Relaxed structures from a DFT study of Si on C's site at the double Shockley stacking fault (6,2) on (0001) in SiC (P63mc); 4H polytype

They can include metastable forms, forms that only their symmetry keeps from distorting, and reference structures, such as a clean host or a free molecule. Many lattices were held, and may come from another functional. Learned potentials proposed many of the starting structures, and made any amorphous part.

A periodic cell with the fault and a point defect at one site (143 C and 145 Si atoms), relaxed in r2SCAN:
288
Lattice="9.2277 -5.3276 0 0 10.6552 0 -1.538 0.8879 30.1994" pbc="T T T"
Si 4.613 -2.664 -0.001
Si 7.689 -2.664 0
Si -0.001 0 0.001
Si 3.075 -0.001 0
Si 6.151 0 -0.001
Si 9.227 0 0
Si 1.537 2.664 0
Si 4.613 2.664 0
Si 7.689 2.664 -0.001
Si 3.075 5.327 0.001
Si 6.151 5.327 -0.001
Si 1.537 7.991 -0.001
C 4.613 -2.664 1.882
C 7.689 -2.664 1.884
C 3.076 -0.001 1.884
C 6.151 0 1.882
C 1.537 2.663 1.884
C 4.614 2.664 1.884
C 7.689 2.663 1.882
C -0.001 5.328 1.884
C 3.076 5.328 1.884
C 6.152 5.328 1.882
C 1.538 7.99 1.882
C 0 10.654 1.884
Si 7.689 -4.44 2.513
Si 6.149 -1.775 2.512
Si 1.538 0.887 2.513
Si 4.614 0.888 2.514
Si 7.687 0.889 2.512
Si -0.001 3.551 2.513
Si 3.076 3.552 2.513
Si 6.153 3.553 2.512
Si 1.537 6.215 2.514
Si 4.615 6.216 2.512
Si 0 8.877 2.512
Si 3.075 8.877 2.513
C 7.689 -4.44 4.403
C 6.147 -1.773 4.401
C 1.537 0.886 4.403
C 4.613 0.888 4.404
C 7.685 0.89 4.401
C -0.002 3.552 4.403
C 3.076 3.552 4.403
C 6.154 3.554 4.401
C 1.537 6.215 4.404
C 4.617 6.217 4.401
C 0 8.875 4.401
C 3.075 8.875 4.401
Si 4.613 -2.664 5.029
Si 7.684 -2.661 5.021
Si 3.075 -0.006 5.021
Si 6.15 0.001 5.029
Si 1.537 2.664 5.024
Si 4.618 2.667 5.021
Si 7.689 2.664 5.029
Si -0.006 5.331 5.021
Si 3.08 5.331 5.021
Si 6.152 5.328 5.029
Si 1.537 7.99 5.029
Si -0.001 10.649 5.021
C 4.613 -2.664 6.915
C 7.678 -2.659 6.9
C 3.076 -0.012 6.9
C 6.15 0 6.917
C 1.537 2.664 6.912
C 4.623 2.668 6.9
C 7.689 2.664 6.915
C -0.011 5.335 6.9
C 3.084 5.335 6.9
C 6.151 5.328 6.917
C 1.537 7.991 6.917
C -0.003 10.644 6.9
Si 1.537 -0.888 7.545
Si 4.615 -0.89 7.549
Si 7.689 -0.888 7.545
Si -0.026 1.762 7.508
Si 3.099 1.762 7.509
Si 6.154 1.776 7.549
Si 4.613 4.44 7.545
Si 7.687 4.438 7.549
Si 1.537 4.468 7.509
Si -0.002 7.106 7.548
Si 3.076 7.106 7.549
Si 6.148 7.103 7.549
C 1.538 -0.888 9.443
C 4.616 -0.891 9.443
C 7.689 -0.888 9.443
C -0.039 1.753 9.382
C 3.114 1.753 9.382
C 6.155 1.775 9.443
C 4.613 4.439 9.443
C 7.687 4.437 9.443
C 1.537 4.484 9.381
C -0.002 7.107 9.443
C 3.077 7.107 9.443
C 6.147 7.103 9.443
Si 1.537 2.664 9.807
Si 4.614 -2.664 10.074
Si 7.683 -2.662 10.069
Si 3.077 -0.007 10.069
Si 6.15 0.001 10.074
Si 4.62 2.665 10.069
Si 7.689 2.664 10.074
Si -0.005 5.332 10.069
Si 3.08 5.332 10.069
Si 6.153 5.328 10.074
Si 1.538 7.989 10.074
Si -0.002 10.648 10.069
C 4.614 -2.664 11.964
C 7.616 -2.662 11.965
C 3.111 -0.065 11.965
C 6.146 0.003 11.966
Si 1.538 2.663 11.957
C 4.687 2.665 11.966
C 7.69 2.663 11.964
C 6.158 5.331 11.966
C -0.038 5.39 11.966
C 3.114 5.389 11.966
C 1.538 7.984 11.965
C -0.035 10.59 11.966
Si 7.69 -4.44 12.599
Si 6.113 -1.768 12.597
Si 4.614 0.888 12.599
Si 7.663 0.916 12.597
Si 6.19 3.56 12.597
Si 1.538 6.214 12.599
Si 4.641 6.244 12.597
Si -0.012 8.841 12.597
Si 3.088 8.841 12.597
Si 1.538 0.647 12.686
Si -0.208 3.671 12.686
Si 3.284 3.671 12.686
C 7.693 -4.438 14.488
C 6.144 -1.769 14.493
C 4.611 0.889 14.488
C 7.68 0.891 14.493
C 6.161 3.558 14.493
C 1.538 6.211 14.488
C 4.625 6.219 14.492
C 0.002 8.868 14.493
C 3.074 8.868 14.493
C 1.539 0.841 14.554
C -0.039 3.574 14.555
C 3.116 3.574 14.555
Si 6.157 -3.546 15.12
Si 4.606 -0.888 15.12
Si -0.003 1.773 15.126
Si 3.08 1.773 15.126
Si 6.148 1.782 15.12
Si 1.538 4.443 15.126
Si 7.698 4.44 15.12
Si -0.003 7.096 15.12
Si 3.08 7.096 15.12
Si 7.664 -0.873 15.158
Si 4.641 4.455 15.157
Si 1.538 9.736 15.157
C 6.156 -3.55 17.009
C 4.61 -0.887 17.009
C 7.675 -0.88 17.033
C 0 1.775 17.014
C 3.078 1.775 17.014
C 6.149 1.778 17.009
C 1.539 4.439 17.014
C 4.63 4.447 17.033
C 7.695 4.44 17.009
C 0 7.098 17.009
C 3.078 7.098 17.008
C 1.539 9.749 17.033
Si 4.614 -2.665 17.633
Si 7.69 -2.662 17.641
Si 3.075 -0.003 17.641
Si 6.142 0.005 17.645
Si 1.539 2.663 17.636
Si 4.616 2.666 17.641
Si 7.691 2.663 17.633
Si -0.002 5.326 17.641
Si 3.08 5.326 17.641
Si 6.163 5.333 17.645
Si 1.539 7.979 17.645
Si 0.003 10.652 17.64
C 4.614 -2.665 19.52
C 7.69 -2.664 19.525
C 0.001 -0.001 19.525
C 3.076 -0.001 19.525
C 6.147 0.002 19.528
C 1.538 2.663 19.523
C 4.614 2.664 19.525
C 7.69 2.663 19.52
C 0 5.327 19.525
C 3.077 5.327 19.525
C 6.158 5.33 19.528
C 1.538 7.984 19.528
Si 6.151 -1.775 20.148
Si 1.538 0.887 20.148
Si 7.689 0.888 20.148
Si 0.001 3.551 20.148
Si 3.076 3.551 20.148
Si 6.153 3.552 20.147
Si 4.615 6.215 20.147
Si 0.001 8.877 20.147
Si 3.076 8.877 20.147
Si 7.693 -4.439 20.152
Si 4.612 0.889 20.152
Si 1.538 6.212 20.152
C 7.69 -4.439 22.034
C 6.151 -1.776 22.032
C 1.537 0.888 22.033
C 4.612 0.888 22.034
C 7.689 0.888 22.032
C 0 3.551 22.033
C 3.075 3.551 22.033
C 6.152 3.552 22.032
C 1.537 6.214 22.034
C 4.614 6.216 22.032
C -0.001 8.878 22.032
C 3.075 8.878 22.032
Si 6.152 -3.552 22.662
Si 1.537 -0.888 22.661
Si 4.613 -0.888 22.662
Si 7.689 -0.888 22.661
Si 0 1.776 22.663
Si 3.075 1.776 22.663
Si 6.151 1.776 22.662
Si 1.537 4.439 22.663
Si 4.613 4.44 22.661
Si 7.69 4.44 22.662
Si -0.001 7.103 22.662
Si 3.075 7.103 22.662
C 6.151 -3.552 24.552
C 1.537 -0.888 24.551
C 4.613 -0.888 24.552
C 7.689 -0.888 24.551
C -0.001 1.776 24.552
C 3.075 1.776 24.552
C 6.151 1.776 24.552
C 1.537 4.439 24.552
C 4.613 4.44 24.551
C 7.689 4.44 24.551
C -0.001 7.103 24.552
C 3.075 7.103 24.552
Si 7.689 -4.44 25.174
Si 3.075 -1.776 25.174
Si 6.151 -1.776 25.174
Si 1.537 0.888 25.174
Si 4.613 0.888 25.174
Si 7.689 0.888 25.174
Si -0.001 3.552 25.174
Si 3.075 3.552 25.174
Si 6.151 3.552 25.174
Si 1.537 6.215 25.174
Si 4.613 6.216 25.174
Si -0.001 8.879 25.174
C 7.689 -4.44 27.058
C 3.075 -1.776 27.057
C 6.151 -1.776 27.057
C 1.537 0.888 27.057
C 4.613 0.888 27.058
C 7.689 0.888 27.058
C -0.001 3.552 27.058
C 3.075 3.552 27.057
C 6.151 3.552 27.058
C 1.537 6.215 27.058
C 4.613 6.216 27.057
C -0.001 8.879 27.057
Si 4.613 -2.664 27.687
Si 7.689 -2.664 27.688
Si -0.001 0 27.687
Si 3.075 0 27.687
Si 6.151 0 27.687
Si 1.537 2.664 27.688
Si 4.613 2.664 27.687
Si 7.689 2.664 27.687
Si -0.001 5.328 27.688
Si 3.075 5.327 27.687
Si 6.151 5.328 27.687
Si 1.537 7.991 27.687
C 4.613 -2.664 29.577
C 7.689 -2.664 29.577
C -0.001 0 29.577
C 3.075 0 29.577
C 6.151 0 29.577
C 1.537 2.664 29.578
C 4.613 2.664 29.577
C 7.689 2.663 29.577
C -0.001 5.328 29.578
C 3.075 5.327 29.577
C 6.151 5.327 29.577
C 1.537 7.991 29.576

A periodic cell with the fault and a point defect at one site (143 C and 145 Si atoms), relaxed in r2SCAN:
288
Lattice="9.2277 -5.3276 0 0 10.6552 0 -1.538 0.8879 30.1994" pbc="T T T"
Si 7.651 -2.652 0.011
Si 0.006 0.003 0.009
Si 6.147 0.003 0.009
Si 9.199 0.029 0.011
Si 7.731 2.675 0.011
Si 3.077 5.321 0.009
Si 6.182 5.357 0.011
Si 1.529 7.952 0.011
Si 4.625 7.952 0.011
Si 3.077 -0.241 0.104
Si 1.33 2.785 0.104
Si 4.824 2.785 0.104
C 7.682 -2.657 1.905
C 0.006 0.002 1.9
C 6.149 0.002 1.9
C 7.7 2.671 1.905
C -0.009 5.332 1.905
C 3.078 5.323 1.9
C 6.164 5.332 1.905
C 1.541 7.98 1.905
C 4.614 7.98 1.905
C 3.078 -0.046 1.969
C 1.499 2.687 1.969
C 4.655 2.686 1.969
Si 7.695 -4.432 2.538
Si 6.145 -1.776 2.538
Si 1.536 0.886 2.544
Si 4.619 0.885 2.544
Si 7.687 0.896 2.538
Si 3.077 3.556 2.545
Si 1.535 6.208 2.538
Si 4.62 6.208 2.538
Si 0.01 8.879 2.538
Si -0.027 3.568 2.576
Si 6.181 3.568 2.576
Si 3.077 8.847 2.576
C 7.695 -4.435 4.433
C 6.148 -1.776 4.432
C 1.54 0.888 4.436
C 4.616 0.888 4.436
C 7.688 0.892 4.432
C 3.078 3.551 4.436
C 1.537 6.21 4.432
C 4.618 6.21 4.432
C 0.007 8.88 4.432
C -0.013 3.56 4.455
C 6.168 3.56 4.455
C 3.078 8.862 4.455
Si 7.685 -2.662 5.065
Si 0.003 0.001 5.058
Si 3.078 -0.004 5.058
Si 6.152 0.001 5.058
Si 1.536 2.666 5.058
Si 4.619 2.666 5.058
Si 7.698 2.666 5.065
Si -0.004 5.333 5.065
Si 3.078 5.326 5.058
Si 6.159 5.332 5.065
Si 1.538 7.984 5.065
Si 4.617 7.984 5.065
C 4.617 -2.666 6.947
C 7.688 -2.664 6.947
C 0.001 0 6.942
C 3.077 -0.001 6.942
C 6.153 0 6.942
C 1.538 2.665 6.942
C 4.616 2.665 6.942
C 7.694 2.664 6.947
C 0 5.331 6.947
C 3.077 5.328 6.942
C 6.154 5.331 6.947
C 1.537 7.989 6.947
Si 6.153 -3.551 7.58
Si 1.539 -0.889 7.573
Si 4.615 -0.888 7.573
Si 7.69 -0.887 7.575
Si 0 1.776 7.573
Si 3.077 1.776 7.571
Si 6.154 1.776 7.573
Si 1.539 4.441 7.573
Si 4.616 4.44 7.573
Si 7.692 4.44 7.575
Si 0.001 7.104 7.58
Si 3.077 7.103 7.575
C 6.153 -3.552 9.467
C 1.539 -0.888 9.463
C 4.615 -0.888 9.463
C 7.69 -0.888 9.464
C 0 1.776 9.463
C 3.077 1.776 9.461
C 6.153 1.776 9.463
C 1.538 4.44 9.463
C 4.615 4.44 9.463
C 7.691 4.44 9.464
C 0.001 7.104 9.467
C 3.077 7.103 9.464
Si 4.614 -2.664 10.087
Si 7.691 -2.664 10.088
Si 0.001 0 10.086
Si 3.077 0 10.085
Si 6.152 0 10.086
Si 1.539 2.664 10.085
Si 4.614 2.664 10.085
Si 7.69 2.664 10.087
Si 0.001 5.327 10.087
Si 3.077 5.327 10.086
Si 6.153 5.328 10.088
Si 1.539 7.992 10.088
C 4.614 -2.664 11.971
C 7.691 -2.664 11.971
C 0.001 0 11.97
C 3.077 0 11.97
C 6.152 0 11.97
C 1.539 2.664 11.969
C 4.615 2.664 11.97
C 7.69 2.664 11.971
C 0.001 5.328 11.971
C 3.077 5.328 11.97
C 6.153 5.328 11.971
C 1.539 7.992 11.971
Si 7.691 -4.44 12.596
Si 3.077 -1.776 12.595
Si 6.152 -1.776 12.596
Si 1.539 0.888 12.595
Si 4.614 0.888 12.595
Si 7.69 0.888 12.596
Si 0.001 3.552 12.596
Si 3.076 3.552 12.595
Si 6.152 3.552 12.595
Si 1.539 6.215 12.596
Si 4.614 6.215 12.596
Si 0.001 8.88 12.596
C 7.69 -4.439 14.48
C 3.076 -1.776 14.48
C 6.152 -1.776 14.48
C 1.538 0.888 14.48
C 4.614 0.888 14.479
C 7.69 0.888 14.48
C 0 3.552 14.48
C 3.076 3.552 14.48
C 6.152 3.552 14.48
C 1.538 6.216 14.48
C 4.614 6.216 14.48
C 0.001 8.88 14.48
Si 6.152 -3.552 15.104
Si 1.539 -0.887 15.104
Si 4.614 -0.887 15.104
Si 7.69 -0.888 15.105
Si 0.001 1.776 15.104
Si 3.076 1.776 15.104
Si 6.152 1.776 15.104
Si 1.538 4.44 15.104
Si 4.614 4.44 15.104
Si 7.69 4.44 15.104
Si 0 7.104 15.104
Si 3.076 7.104 15.104
C 6.152 -3.551 16.989
C 1.538 -0.888 16.989
C 4.614 -0.887 16.988
C 7.69 -0.887 16.989
C 0 1.776 16.989
C 3.076 1.776 16.989
C 6.152 1.776 16.988
C 1.538 4.44 16.989
C 4.614 4.44 16.989
C 7.69 4.44 16.988
C 0 7.104 16.988
C 3.076 7.104 16.988
Si 4.614 -2.663 17.612
Si 7.689 -2.663 17.613
Si 0 0 17.613
Si 3.076 0.001 17.613
Si 6.151 0.001 17.613
Si 1.538 2.664 17.614
Si 4.614 2.664 17.613
Si 7.69 2.664 17.612
Si 0 5.328 17.613
Si 3.076 5.328 17.613
Si 6.152 5.328 17.613
Si 1.538 7.992 17.613
C 4.613 -2.663 19.495
C 7.688 -2.663 19.498
C -0.002 0.001 19.498
C 3.075 0 19.498
C 6.151 0.001 19.497
C 1.537 2.665 19.498
C 4.614 2.665 19.498
C 7.689 2.665 19.495
C -0.002 5.33 19.498
C 3.075 5.329 19.497
C 6.15 5.329 19.497
C 1.537 7.993 19.497
Si 7.688 -4.439 20.122
Si 3.076 -1.776 20.121
Si 6.149 -1.775 20.121
Si 1.537 0.888 20.121
Si 4.614 0.889 20.122
Si 7.688 0.891 20.121
Si -0.002 3.553 20.121
Si 3.075 3.553 20.121
Si 6.152 3.552 20.121
Si 1.537 6.218 20.122
Si 4.613 6.218 20.121
Si -0.003 8.879 20.121
C 6.147 -1.775 22.004
C 1.536 0.886 22.004
C 4.614 0.888 22.006
C 7.687 0.893 22.004
C -0.004 3.555 22.005
C 3.077 3.555 22.004
C 6.154 3.553 22.004
C 1.536 6.219 22.006
C 4.614 6.22 22.004
C 7.687 6.216 22.006
C -0.004 8.878 22.004
C 3.077 8.877 22.004
Si 6.151 -3.549 22.639
Si 4.611 -0.886 22.639
Si 7.68 -0.882 22.627
Si -0.004 1.776 22.63
Si 3.077 1.776 22.63
Si 6.149 1.779 22.639
Si 1.537 4.444 22.63
Si 4.621 4.446 22.627
Si 7.69 4.441 22.639
Si -0.002 7.103 22.639
Si 3.075 7.103 22.639
Si 1.537 9.759 22.627
C 6.155 -3.547 24.533
C 4.608 -0.886 24.533
C 7.671 -0.877 24.509
C -0.002 1.776 24.518
C 3.077 1.776 24.518
C 6.148 1.781 24.533
C 1.537 4.442 24.518
C 7.694 4.442 24.533
C 4.631 4.451 24.508
C -0.002 7.1 24.533
C 3.077 7.099 24.533
C 1.537 9.748 24.508
Si 1.537 0.863 25.113
Si -0.023 3.566 25.113
Si 3.098 3.566 25.113
Si 7.693 -4.437 25.159
Si 6.147 -1.771 25.156
Si 4.609 0.891 25.159
Si 7.683 0.89 25.156
Si 6.156 3.557 25.155
Si 1.537 6.212 25.159
Si 4.619 6.218 25.155
Si 0.002 8.874 25.155
Si 3.074 8.874 25.155
C 6.146 -1.77 27.044
C 1.538 0.845 26.977
C 7.682 0.891 27.044
C -0.037 3.574 26.977
C 3.114 3.574 26.977
C 6.158 3.558 27.044
C 4.622 6.218 27.044
C 0.002 8.872 27.044
C 3.074 8.872 27.044
C 7.696 -4.435 27.054
C 4.608 0.892 27.054
C 1.538 6.209 27.054
Si 1.538 2.664 27.42
Si 4.614 -2.663 27.68
Si 7.684 -2.654 27.677
Si 3.071 -0.009 27.676
Si 6.146 0.004 27.684
Si 4.62 2.674 27.676
Si 7.69 2.664 27.68
Si -0.011 5.328 27.677
Si 3.087 5.328 27.676
Si 6.158 5.331 27.684
Si 1.538 7.985 27.684
Si 0.006 10.646 27.677
C 4.615 -2.663 29.577
C 7.618 -2.656 29.58
C 3.106 -0.066 29.579
C 6.143 0.006 29.582
Si 1.539 2.664 29.583
C 4.687 2.672 29.579
C 7.691 2.664 29.577
C 6.162 5.334 29.581
C -0.042 5.387 29.58
C 3.12 5.387 29.579
C 1.539 7.98 29.582
C -0.029 10.589 29.58

A periodic cell with the fault and a point defect at one site (143 C and 145 Si atoms), relaxed in r2SCAN:
288
Lattice="9.2277 -5.3276 0 0 10.6552 0 -1.538 0.8879 30.1994" pbc="T T T"
Si 4.615 -2.664 0.001
Si 7.684 -2.663 -0.002
Si 3.079 -0.006 -0.002
Si 6.151 0.001 0.004
Si 9.225 0.005 -0.002
Si 4.621 2.665 -0.002
Si 7.691 2.664 0.001
Si 3.081 5.332 -0.002
Si 6.155 5.329 0.004
Si 9.227 5.321 -0.002
Si 1.539 7.989 0.004
C 4.615 -2.664 1.888
C 7.618 -2.663 1.894
C 3.113 -0.064 1.894
C 6.147 0.003 1.897
Si 1.539 2.664 1.873
C 4.688 2.664 1.894
C 7.691 2.663 1.888
C 6.16 5.331 1.897
C -0.036 5.39 1.894
C 3.115 5.39 1.895
C 1.539 7.984 1.897
C -0.034 10.591 1.894
Si 7.693 -4.439 2.538
Si 6.113 -1.771 2.528
Si 4.614 0.888 2.538
Si 7.667 0.919 2.528
Si 6.193 3.557 2.528
Si 1.54 6.214 2.538
Si 4.64 6.247 2.528
Si -0.014 8.842 2.528
Si 3.092 8.842 2.528
Si 9.023 -1.657 2.614
Si 1.539 0.65 2.614
Si 3.283 3.67 2.614
C 7.697 -4.436 4.435
C 6.144 -1.773 4.428
C 4.609 0.891 4.435
C 7.684 0.894 4.428
C 6.162 3.554 4.428
C 1.539 6.208 4.435
C 4.622 6.222 4.428
C -0.001 8.87 4.428
C 3.079 8.87 4.428
C 1.539 0.842 4.485
C -0.039 3.575 4.485
C 3.117 3.574 4.485
Si 1.539 2.664 5.034
Si 4.615 -2.664 5.061
Si 7.672 -2.663 5.079
Si 3.085 -0.017 5.079
Si 6.149 0.002 5.056
Si 4.633 2.665 5.079
Si 7.691 2.664 5.061
Si -0.009 5.343 5.079
Si 3.087 5.343 5.079
Si 6.156 5.329 5.055
Si 1.539 7.987 5.055
Si -0.007 10.639 5.079
C 4.614 -2.663 6.947
C 6.153 0 6.944
C 1.538 2.664 6.932
C 7.69 2.664 6.947
C 6.151 5.328 6.944
C 1.538 7.993 6.943
C 7.681 -2.667 6.957
C 3.083 -0.006 6.957
C 4.623 2.661 6.957
C -0.001 5.337 6.957
C 3.078 5.337 6.957
C -0.007 10.65 6.957
Si 1.538 -0.889 7.579
Si 4.619 -0.889 7.582
Si 7.689 -0.887 7.579
Si -0.001 1.776 7.573
Si 3.077 1.776 7.573
Si 6.156 1.773 7.583
Si 1.538 4.441 7.574
Si 4.615 4.441 7.579
Si 7.685 4.438 7.582
Si 0.001 7.109 7.583
Si 3.075 7.109 7.583
Si 6.148 7.101 7.583
C 1.537 -0.888 9.468
C 4.616 -0.888 9.471
C 7.689 -0.887 9.469
C 0 1.777 9.465
C 3.075 1.777 9.465
C 6.154 1.774 9.471
C 1.538 4.44 9.465
C 4.614 4.44 9.468
C 7.687 4.44 9.471
C 0 7.107 9.471
C 3.075 7.107 9.471
C 6.149 7.102 9.471
Si 4.613 -2.663 10.094
Si 7.689 -2.664 10.09
Si -0.001 0.001 10.09
Si 3.076 0.001 10.09
Si 6.153 0 10.094
Si 1.538 2.664 10.089
Si 4.614 2.664 10.09
Si 7.689 2.665 10.094
Si 0 5.329 10.09
Si 3.075 5.329 10.09
Si 6.15 5.328 10.094
Si 1.538 7.994 10.094
C 4.614 -2.663 11.977
C 7.69 -2.663 11.975
C 0 0.001 11.975
C 3.076 0.001 11.975
C 6.152 0 11.977
C 1.538 2.664 11.973
C 4.614 2.664 11.975
C 7.69 2.664 11.977
C 0 5.328 11.975
C 3.076 5.328 11.975
C 6.151 5.328 11.977
C 1.538 7.992 11.977
Si 7.69 -4.439 12.6
Si 3.076 -1.775 12.601
Si 6.152 -1.776 12.601
Si 1.538 0.889 12.599
Si 4.614 0.888 12.6
Si 7.69 0.888 12.601
Si 0 3.552 12.599
Si 3.076 3.552 12.599
Si 6.152 3.552 12.601
Si 1.538 6.216 12.6
Si 4.614 6.216 12.601
Si 0 8.88 12.601
C 7.69 -4.439 14.485
C 3.076 -1.775 14.485
C 6.152 -1.776 14.486
C 1.538 0.888 14.484
C 4.614 0.888 14.485
C 7.69 0.888 14.486
C 0 3.552 14.484
C 3.076 3.552 14.484
C 6.152 3.552 14.485
C 1.538 6.216 14.485
C 4.614 6.216 14.486
C 0 8.88 14.485
Si 6.152 -3.551 15.11
Si 1.538 -0.887 15.109
Si 4.614 -0.888 15.11
Si 7.69 -0.888 15.109
Si 0 1.776 15.109
Si 3.076 1.776 15.109
Si 6.152 1.776 15.11
Si 1.538 4.44 15.109
Si 4.614 4.44 15.109
Si 7.69 4.44 15.109
Si 0 7.104 15.11
Si 3.076 7.104 15.11
C 6.152 -3.551 16.994
C 1.538 -0.888 16.993
C 4.614 -0.888 16.994
C 7.69 -0.888 16.994
C 0 1.777 16.994
C 3.076 1.776 16.993
C 6.152 1.776 16.994
C 1.538 4.44 16.994
C 4.614 4.44 16.994
C 7.69 4.44 16.994
C 0 7.104 16.994
C 3.076 7.104 16.994
Si 4.614 -2.663 17.618
Si 7.69 -2.663 17.618
Si 0 0.001 17.618
Si 3.076 0.001 17.618
Si 6.152 0 17.618
Si 1.538 2.664 17.618
Si 4.614 2.664 17.618
Si 7.69 2.664 17.618
Si 0 5.328 17.618
Si 3.076 5.328 17.618
Si 6.152 5.328 17.618
Si 1.538 7.992 17.618
C 4.613 -2.663 19.502
C 7.689 -2.663 19.503
C -0.001 0.001 19.502
C 3.075 0.001 19.502
C 6.151 0.001 19.503
C 1.537 2.665 19.503
C 4.613 2.665 19.502
C 7.689 2.665 19.503
C -0.001 5.329 19.503
C 3.075 5.328 19.503
C 6.151 5.329 19.502
C 1.537 7.992 19.502
Si 7.689 -4.439 20.127
Si 3.075 -1.775 20.126
Si 6.151 -1.775 20.127
Si 1.537 0.889 20.127
Si 4.613 0.889 20.126
Si 7.689 0.889 20.127
Si -0.001 3.553 20.127
Si 3.076 3.553 20.127
Si 6.151 3.553 20.126
Si 1.537 6.216 20.127
Si 4.613 6.216 20.126
Si -0.001 8.88 20.126
C 7.689 -4.439 22.011
C 3.075 -1.775 22.009
C 6.15 -1.774 22.011
C 1.537 0.888 22.011
C 4.612 0.89 22.009
C 7.688 0.89 22.011
C -0.001 3.553 22.011
C 3.076 3.553 22.011
C 6.151 3.553 22.009
C 1.537 6.217 22.011
C 4.613 6.217 22.009
C -0.001 8.88 22.009
Si 6.151 -3.551 22.64
Si 4.611 -0.885 22.639
Si 7.688 -0.887 22.64
Si -0.001 1.777 22.64
Si 3.075 1.777 22.64
Si 6.149 1.778 22.639
Si 1.537 4.441 22.64
Si 4.615 4.442 22.639
Si 7.689 4.439 22.639
Si -0.001 7.105 22.64
Si 3.077 7.106 22.639
Si 1.537 9.766 22.639
C 6.152 -3.55 24.531
C 4.61 -0.885 24.528
C 7.688 -0.886 24.53
C 0 1.775 24.53
C 3.075 1.777 24.53
C 6.147 1.778 24.528
C 1.539 4.441 24.53
C 4.617 4.443 24.528
C 7.69 4.436 24.528
C 0 7.104 24.531
C 3.08 7.106 24.528
C 1.537 9.763 24.528
Si 6.146 -1.772 25.148
Si 1.538 0.882 25.148
Si 7.684 0.892 25.148
Si 3.081 3.555 25.148
Si 1.543 6.219 25.148
Si 7.69 6.21 25.148
Si 3.076 -1.775 25.156
Si 4.612 0.889 25.156
Si 0 3.552 25.151
Si 6.152 3.552 25.156
Si 4.615 6.217 25.157
Si 0 8.878 25.157
C 3.076 -1.776 27.043
C 6.141 -1.771 27.028
C 1.54 0.876 27.027
C 4.614 0.888 27.044
C 7.681 0.895 27.028
C 0.001 3.552 27.039
C 3.088 3.557 27.028
C 6.152 3.552 27.043
C 1.549 6.223 27.028
C 4.615 6.216 27.044
C 7.689 6.204 27.027
C 0 8.879 27.044
Si 7.666 -2.678 27.635
Si 1.564 2.649 27.634
Si 0.001 5.357 27.635
Si 0.001 0 27.673
Si 3.078 -0.002 27.676
Si 6.152 0 27.674
Si 4.617 2.663 27.676
Si 7.69 2.666 27.677
Si 3.077 5.328 27.673
Si 6.151 5.326 27.676
Si 1.54 7.994 27.677
Si 4.612 7.991 27.676
C 7.651 -2.687 29.507
C 1.579 2.641 29.507
C 0.001 5.373 29.508
C 0.001 0 29.572
C 3.08 -0.003 29.571
C 6.153 0 29.573
C 4.619 2.663 29.571
C 7.69 2.667 29.572
C 3.077 5.328 29.573
C 6.15 5.325 29.571
C 1.54 7.995 29.571
C 4.611 7.99 29.571
Si 0.001 3.552 29.925
